Relaxed structures from a DFT study of MoNCl adsorbed on Mo/N-terminated β-Mo2N(001)

They can include metastable forms and reference structures, such as a clean host or a free molecule. Learned potentials proposed many of the starting structures, and made any amorphous part.

A slab (ClMo73N37), relaxed in rev-vdW-DF2 with the first 72 atoms held:
111
Lattice="12.0037 0 0 -3.0009 9.0027 0 0 0 27.5" pbc="T T F"
Mo 1.511 1.5 6
Mo 7.512 1.5 6
Mo -1.49 4.501 6
Mo 4.511 4.501 6
Mo 1.51 7.502 6
Mo 7.512 7.502 6
N 0.01 0 6.094
N 6.012 0 6.094
N 3.011 3.001 6.094
N 9.013 3.001 6.094
N 0.01 6.002 6.094
N 6.012 6.002 6.094
Mo 4.511 1.5 6.189
Mo 10.513 1.5 6.189
Mo 1.511 4.501 6.189
Mo 7.512 4.501 6.189
Mo -1.49 7.502 6.189
Mo 4.511 7.502 6.189
Mo 3.011 0 7.997
Mo 9.013 0 7.997
Mo 0.01 3.001 7.997
Mo 6.012 3.001 7.997
Mo 3.011 6.002 7.997
Mo 9.013 6.002 7.997
N 1.511 1.5 8.091
N 7.512 1.5 8.091
N -1.49 4.501 8.091
N 4.511 4.501 8.091
N 1.51 7.502 8.091
N 7.512 7.502 8.091
Mo 0.01 0 8.185
Mo 6.012 0 8.185
Mo 3.011 3.001 8.185
Mo 9.013 3.001 8.185
Mo 0.01 6.002 8.185
Mo 6.012 6.002 8.185
Mo 4.511 1.5 9.993
Mo 10.513 1.5 9.993
Mo 1.511 4.501 9.993
Mo 7.512 4.501 9.993
Mo -1.49 7.502 9.993
Mo 4.511 7.502 9.993
N 3.011 0 10.088
N 9.013 0 10.088
N 0.01 3.001 10.088
N 6.012 3.001 10.088
N 3.011 6.002 10.088
N 9.013 6.002 10.088
Mo 1.511 1.5 10.182
Mo 7.512 1.5 10.182
Mo -1.49 4.501 10.182
Mo 4.511 4.501 10.182
Mo 1.51 7.502 10.182
Mo 7.512 7.502 10.182
Mo 0.01 0 11.99
Mo 6.012 0 11.99
Mo 3.011 3.001 11.99
Mo 9.013 3.001 11.99
Mo 0.01 6.002 11.99
Mo 6.012 6.002 11.99
N 4.511 1.5 12.084
N 10.513 1.5 12.084
N 1.511 4.501 12.084
N 7.512 4.501 12.084
N -1.49 7.502 12.084
N 4.511 7.502 12.084
Mo 3.011 0 12.178
Mo 9.013 0 12.178
Mo 0.01 3.001 12.178
Mo 6.012 3.001 12.178
Mo 3.011 6.002 12.178
Mo 9.013 6.002 12.178
N 6.002 0.013 14.035
N 2.993 3.013 14.047
N 6.01 6.003 14.027
N 0.011 0.002 14.051
Mo 7.513 1.477 14.147
N 9.022 2.992 14.052
Mo 4.52 4.521 14.121
N 0.008 6.006 14.057
Mo 1.527 7.511 14.146
Mo 7.5 7.486 14.119
Mo 1.501 1.507 14.162
Mo 10.553 1.54 14.241
Mo -1.478 4.49 14.163
Mo 1.462 4.47 14.242
Mo 4.513 7.503 14.244
Mo 4.5 1.526 14.258
Mo 7.506 4.491 14.25
Mo -1.493 7.508 14.267
Mo 0.018 0.019 16.048
Mo 2.991 0.006 15.975
Mo 0.004 3.005 15.986
Mo 2.995 2.992 16.041
Mo 6.006 3.004 15.971
Mo 9.004 3.03 16.043
Mo 9.029 6.002 15.968
Mo 5.998 0.016 16.11
Mo -0.019 6.003 16.052
Mo 3.117 6.116 16.102
Mo 5.91 8.892 16.099
N 4.49 4.457 16.246
Mo 5.991 6.022 16.193
N 7.571 7.503 16.239
N 1.496 1.517 16.348
N 7.522 1.546 16.27
N 1.452 7.51 16.261
N -1.485 4.491 16.353
Mo 4.538 7.481 17.941
N 5.772 6.229 18.171
Cl 5.883 0.122 18.675

A slab (ClMo73N37), relaxed in rev-vdW-DF2 with the first 72 atoms held:
111
Lattice="12.0037 0 0 -3.0009 9.0027 0 0 0 27.5" pbc="T T F"
Mo 1.511 1.5 6
Mo 7.512 1.5 6
Mo -1.49 4.501 6
Mo 4.511 4.501 6
Mo 1.51 7.502 6
Mo 7.512 7.502 6
N 0.01 0 6.094
N 6.012 0 6.094
N 3.011 3.001 6.094
N 9.013 3.001 6.094
N 0.01 6.002 6.094
N 6.012 6.002 6.094
Mo 4.511 1.5 6.189
Mo 10.513 1.5 6.189
Mo 1.511 4.501 6.189
Mo 7.512 4.501 6.189
Mo -1.49 7.502 6.189
Mo 4.511 7.502 6.189
Mo 3.011 0 7.997
Mo 9.013 0 7.997
Mo 0.01 3.001 7.997
Mo 6.012 3.001 7.997
Mo 3.011 6.002 7.997
Mo 9.013 6.002 7.997
N 1.511 1.5 8.091
N 7.512 1.5 8.091
N -1.49 4.501 8.091
N 4.511 4.501 8.091
N 1.51 7.502 8.091
N 7.512 7.502 8.091
Mo 0.01 0 8.185
Mo 6.012 0 8.185
Mo 3.011 3.001 8.185
Mo 9.013 3.001 8.185
Mo 0.01 6.002 8.185
Mo 6.012 6.002 8.185
Mo 4.511 1.5 9.993
Mo 10.513 1.5 9.993
Mo 1.511 4.501 9.993
Mo 7.512 4.501 9.993
Mo -1.49 7.502 9.993
Mo 4.511 7.502 9.993
N 3.011 0 10.088
N 9.013 0 10.088
N 0.01 3.001 10.088
N 6.012 3.001 10.088
N 3.011 6.002 10.088
N 9.013 6.002 10.088
Mo 1.511 1.5 10.182
Mo 7.512 1.5 10.182
Mo -1.49 4.501 10.182
Mo 4.511 4.501 10.182
Mo 1.51 7.502 10.182
Mo 7.512 7.502 10.182
Mo 0.01 0 11.99
Mo 6.012 0 11.99
Mo 3.011 3.001 11.99
Mo 9.013 3.001 11.99
Mo 0.01 6.002 11.99
Mo 6.012 6.002 11.99
N 4.511 1.5 12.084
N 10.513 1.5 12.084
N 1.511 4.501 12.084
N 7.512 4.501 12.084
N -1.49 7.502 12.084
N 4.511 7.502 12.084
Mo 3.011 0 12.178
Mo 9.013 0 12.178
Mo 0.01 3.001 12.178
Mo 6.012 3.001 12.178
Mo 3.011 6.002 12.178
Mo 9.013 6.002 12.178
N 3.017 2.999 14.044
N 9.013 2.982 14.027
N 5.999 0.006 14.062
Mo 4.521 4.493 14.089
Mo 10.509 4.476 14.139
N 0.007 5.992 14.053
N 6.005 6.006 14.086
Mo 7.475 7.496 14.14
N -2.969 8.99 14.056
Mo 1.524 1.504 14.165
Mo 7.492 1.537 14.159
Mo 10.531 1.473 14.241
Mo 7.501 4.47 14.236
Mo 1.486 7.523 14.162
Mo -1.42 7.555 14.231
Mo 4.473 1.467 14.254
Mo 1.512 4.501 14.257
Mo 4.52 7.511 14.259
Mo 0.003 0.005 16.044
Mo 3.013 0.008 15.991
Mo 0.007 3.002 15.985
Mo 2.957 2.957 16.042
Mo 0.064 6.004 16.047
Mo 2.986 6.027 15.96
Mo 9.034 6.006 15.999
Mo 6.006 8.98 15.992
Mo 8.988 2.918 16.094
Mo 6.066 3.135 16.131
Mo 3.03 8.993 16.052
N 4.371 4.528 16.15
Mo 6.162 5.934 16.159
N 7.492 1.447 16.33
N -1.417 4.488 16.27
N 7.514 7.573 16.313
N 1.491 1.47 16.353
N 1.498 7.539 16.353
N 6.409 4.522 17.651
Mo 8.232 4.575 17.858
Cl 9.35 4.689 19.854

A slab (ClMo73N37), relaxed in rev-vdW-DF2 with the first 72 atoms held:
111
Lattice="12.0037 0 0 -3.0009 9.0027 0 0 0 27.5" pbc="T T F"
Mo 1.511 1.5 6
Mo 7.512 1.5 6
Mo -1.49 4.501 6
Mo 4.511 4.501 6
Mo 1.51 7.502 6
Mo 7.512 7.502 6
N 0.01 0 6.094
N 6.012 0 6.094
N 3.011 3.001 6.094
N 9.013 3.001 6.094
N 0.01 6.002 6.094
N 6.012 6.002 6.094
Mo 4.511 1.5 6.189
Mo 10.513 1.5 6.189
Mo 1.511 4.501 6.189
Mo 7.512 4.501 6.189
Mo -1.49 7.502 6.189
Mo 4.511 7.502 6.189
Mo 3.011 0 7.997
Mo 9.013 0 7.997
Mo 0.01 3.001 7.997
Mo 6.012 3.001 7.997
Mo 3.011 6.002 7.997
Mo 9.013 6.002 7.997
N 1.511 1.5 8.091
N 7.512 1.5 8.091
N -1.49 4.501 8.091
N 4.511 4.501 8.091
N 1.51 7.502 8.091
N 7.512 7.502 8.091
Mo 0.01 0 8.185
Mo 6.012 0 8.185
Mo 3.011 3.001 8.185
Mo 9.013 3.001 8.185
Mo 0.01 6.002 8.185
Mo 6.012 6.002 8.185
Mo 4.511 1.5 9.993
Mo 10.513 1.5 9.993
Mo 1.511 4.501 9.993
Mo 7.512 4.501 9.993
Mo -1.49 7.502 9.993
Mo 4.511 7.502 9.993
N 3.011 0 10.088
N 9.013 0 10.088
N 0.01 3.001 10.088
N 6.012 3.001 10.088
N 3.011 6.002 10.088
N 9.013 6.002 10.088
Mo 1.511 1.5 10.182
Mo 7.512 1.5 10.182
Mo -1.49 4.501 10.182
Mo 4.511 4.501 10.182
Mo 1.51 7.502 10.182
Mo 7.512 7.502 10.182
Mo 0.01 0 11.99
Mo 6.012 0 11.99
Mo 3.011 3.001 11.99
Mo 9.013 3.001 11.99
Mo 0.01 6.002 11.99
Mo 6.012 6.002 11.99
N 4.511 1.5 12.084
N 10.513 1.5 12.084
N 1.511 4.501 12.084
N 7.512 4.501 12.084
N -1.49 7.502 12.084
N 4.511 7.502 12.084
Mo 3.011 0 12.178
Mo 9.013 0 12.178
Mo 0.01 3.001 12.178
Mo 6.012 3.001 12.178
Mo 3.011 6.002 12.178
Mo 9.013 6.002 12.178
N -0.003 0.012 14.049
N 3.027 2.982 14.047
N 0.023 5.992 14.049
Mo 1.483 1.5 14.125
N 8.999 3.024 14.052
N 6.014 6.006 14.056
Mo 1.515 7.472 14.122
N 3.014 8.999 14.051
Mo 4.568 1.544 14.249
Mo 7.502 1.51 14.155
Mo -1.476 4.518 14.157
Mo 4.528 4.489 14.155
Mo -1.504 7.49 14.242
Mo 7.521 7.523 14.16
Mo 10.513 1.523 14.254
Mo 1.51 4.481 14.25
Mo 7.473 4.474 14.265
Mo 4.51 7.499 14.26
Mo 6.046 0 16.044
Mo 0.005 3.004 15.98
Mo 3.003 3.037 16.036
Mo 6.007 2.993 15.979
Mo 9.015 2.953 16.041
Mo 3.009 5.993 15.974
Mo 5.966 5.997 16.049
Mo 6.01 9 15.979
Mo 3.025 0.003 16.112
Mo 8.98 5.979 16.061
Mo -0.089 6.09 16.112
Mo -2.893 8.914 16.113
N 7.503 1.506 16.348
N 1.488 1.561 16.255
N 4.518 4.481 16.349
N 10.508 4.455 16.277
N 1.577 7.464 16.25
N 7.451 7.52 16.276
Mo -1.447 7.546 17.877
N -0.196 8.795 18.07
Cl 8.911 5.91 18.621

A slab (ClMo73N37), relaxed in rev-vdW-DF2 with the first 72 atoms held:
111
Lattice="12.0037 0 0 -3.0009 9.0027 0 0 0 27.5" pbc="T T F"
Mo 1.511 1.5 6
Mo 7.512 1.5 6
Mo -1.49 4.501 6
Mo 4.511 4.501 6
Mo 1.51 7.502 6
Mo 7.512 7.502 6
N 0.01 0 6.094
N 6.012 0 6.094
N 3.011 3.001 6.094
N 9.013 3.001 6.094
N 0.01 6.002 6.094
N 6.012 6.002 6.094
Mo 4.511 1.5 6.189
Mo 10.513 1.5 6.189
Mo 1.511 4.501 6.189
Mo 7.512 4.501 6.189
Mo -1.49 7.502 6.189
Mo 4.511 7.502 6.189
Mo 3.011 0 7.997
Mo 9.013 0 7.997
Mo 0.01 3.001 7.997
Mo 6.012 3.001 7.997
Mo 3.011 6.002 7.997
Mo 9.013 6.002 7.997
N 1.511 1.5 8.091
N 7.512 1.5 8.091
N -1.49 4.501 8.091
N 4.511 4.501 8.091
N 1.51 7.502 8.091
N 7.512 7.502 8.091
Mo 0.01 0 8.185
Mo 6.012 0 8.185
Mo 3.011 3.001 8.185
Mo 9.013 3.001 8.185
Mo 0.01 6.002 8.185
Mo 6.012 6.002 8.185
Mo 4.511 1.5 9.993
Mo 10.513 1.5 9.993
Mo 1.511 4.501 9.993
Mo 7.512 4.501 9.993
Mo -1.49 7.502 9.993
Mo 4.511 7.502 9.993
N 3.011 0 10.088
N 9.013 0 10.088
N 0.01 3.001 10.088
N 6.012 3.001 10.088
N 3.011 6.002 10.088
N 9.013 6.002 10.088
Mo 1.511 1.5 10.182
Mo 7.512 1.5 10.182
Mo -1.49 4.501 10.182
Mo 4.511 4.501 10.182
Mo 1.51 7.502 10.182
Mo 7.512 7.502 10.182
Mo 0.01 0 11.99
Mo 6.012 0 11.99
Mo 3.011 3.001 11.99
Mo 9.013 3.001 11.99
Mo 0.01 6.002 11.99
Mo 6.012 6.002 11.99
N 4.511 1.5 12.084
N 10.513 1.5 12.084
N 1.511 4.501 12.084
N 7.512 4.501 12.084
N -1.49 7.502 12.084
N 4.511 7.502 12.084
Mo 3.011 0 12.178
Mo 9.013 0 12.178
Mo 0.01 3.001 12.178
Mo 6.012 3.001 12.178
Mo 3.011 6.002 12.178
Mo 9.013 6.002 12.178
N 3.012 3.009 14.047
N 0.01 6.007 14.046
N 6.014 6.017 14.047
N 5.991 0.018 14.058
N 9.026 2.991 14.069
Mo -1.501 4.514 14.074
Mo 4.513 4.523 14.094
N -2.982 8.993 14.068
Mo 4.441 1.448 14.231
Mo 1.536 1.479 14.161
Mo 7.541 1.515 14.157
Mo 7.54 4.534 14.222
Mo 1.499 7.495 14.167
Mo 4.48 7.537 14.237
Mo 7.529 7.458 14.175
Mo 10.492 1.479 14.26
Mo 1.526 4.517 14.258
Mo -1.47 7.523 14.26
Mo 5.985 0.013 16.046
Mo 9.019 0.016 15.984
Mo 0.044 2.976 15.951
Mo 2.949 2.979 16.045
Mo 0.055 6.048 16.043
Mo 3.015 6.001 15.969
Mo 0.012 8.997 15.986
Mo -0.008 0.027 16.06
Mo 6.015 3.018 16.059
Mo 8.88 3.067 16.138
N -1.344 4.462 16.134
Mo 8.981 5.861 16.095
Mo 6.008 6.103 16.11
N 4.426 4.495 16.195
N 7.52 1.413 16.316
N 7.554 7.547 16.317
N 1.52 1.456 16.358
N 1.523 7.529 16.361
N 8.631 4.459 17.65
Mo 6.844 4.417 17.899
Cl 5.461 6.275 18.614

A slab (ClMo73N37), relaxed in rev-vdW-DF2 with the first 72 atoms held:
111
Lattice="12.0037 0 0 -3.0009 9.0027 0 0 0 27.5" pbc="T T F"
Mo 1.511 1.5 6
Mo 7.512 1.5 6
Mo -1.49 4.501 6
Mo 4.511 4.501 6
Mo 1.51 7.502 6
Mo 7.512 7.502 6
N 0.01 0 6.094
N 6.012 0 6.094
N 3.011 3.001 6.094
N 9.013 3.001 6.094
N 0.01 6.002 6.094
N 6.012 6.002 6.094
Mo 4.511 1.5 6.189
Mo 10.513 1.5 6.189
Mo 1.511 4.501 6.189
Mo 7.512 4.501 6.189
Mo -1.49 7.502 6.189
Mo 4.511 7.502 6.189
Mo 3.011 0 7.997
Mo 9.013 0 7.997
Mo 0.01 3.001 7.997
Mo 6.012 3.001 7.997
Mo 3.011 6.002 7.997
Mo 9.013 6.002 7.997
N 1.511 1.5 8.091
N 7.512 1.5 8.091
N -1.49 4.501 8.091
N 4.511 4.501 8.091
N 1.51 7.502 8.091
N 7.512 7.502 8.091
Mo 0.01 0 8.185
Mo 6.012 0 8.185
Mo 3.011 3.001 8.185
Mo 9.013 3.001 8.185
Mo 0.01 6.002 8.185
Mo 6.012 6.002 8.185
Mo 4.511 1.5 9.993
Mo 10.513 1.5 9.993
Mo 1.511 4.501 9.993
Mo 7.512 4.501 9.993
Mo -1.49 7.502 9.993
Mo 4.511 7.502 9.993
N 3.011 0 10.088
N 9.013 0 10.088
N 0.01 3.001 10.088
N 6.012 3.001 10.088
N 3.011 6.002 10.088
N 9.013 6.002 10.088
Mo 1.511 1.5 10.182
Mo 7.512 1.5 10.182
Mo -1.49 4.501 10.182
Mo 4.511 4.501 10.182
Mo 1.51 7.502 10.182
Mo 7.512 7.502 10.182
Mo 0.01 0 11.99
Mo 6.012 0 11.99
Mo 3.011 3.001 11.99
Mo 9.013 3.001 11.99
Mo 0.01 6.002 11.99
Mo 6.012 6.002 11.99
N 4.511 1.5 12.084
N 10.513 1.5 12.084
N 1.511 4.501 12.084
N 7.512 4.501 12.084
N -1.49 7.502 12.084
N 4.511 7.502 12.084
Mo 3.011 0 12.178
Mo 9.013 0 12.178
Mo 0.01 3.001 12.178
Mo 6.012 3.001 12.178
Mo 3.011 6.002 12.178
Mo 9.013 6.002 12.178
N 3.022 3.004 14.047
N 0.011 6.003 14.044
N 6.01 6.021 14.021
N 5.997 0.017 14.058
N 9.015 2.999 14.079
Mo -1.504 4.516 14.079
Mo 4.539 4.511 14.136
N -2.983 8.997 14.06
Mo 4.443 1.443 14.231
Mo 1.528 1.484 14.16
Mo 7.527 1.538 14.186
Mo 7.541 4.554 14.233
Mo -1.452 7.534 14.25
Mo 1.494 7.503 14.16
Mo 7.522 7.463 14.162
Mo 10.492 1.488 14.267
Mo 1.517 4.494 14.254
Mo 4.504 7.532 14.254
Mo 9.007 0.005 15.997
Mo 0.028 2.974 15.956
Mo 2.952 2.995 16.042
Mo 0.081 6.043 16.042
Mo 2.997 6.007 15.972
Mo -0.002 8.993 15.981
Mo 3.022 8.98 16.043
Mo -0.002 0.014 16.052
Mo 5.952 2.96 16.087
Mo 8.907 3.081 16.149
N -1.339 4.485 16.137
Mo 8.976 5.878 16.119
Mo 6.08 6.02 16.131
N 4.412 4.536 16.226
N 7.518 1.435 16.329
N 7.532 7.561 16.321
N 1.519 1.467 16.355
N 1.521 7.548 16.362
N 8.672 4.498 17.664
Mo 6.874 4.455 17.897
Cl 5.354 2.698 18.629
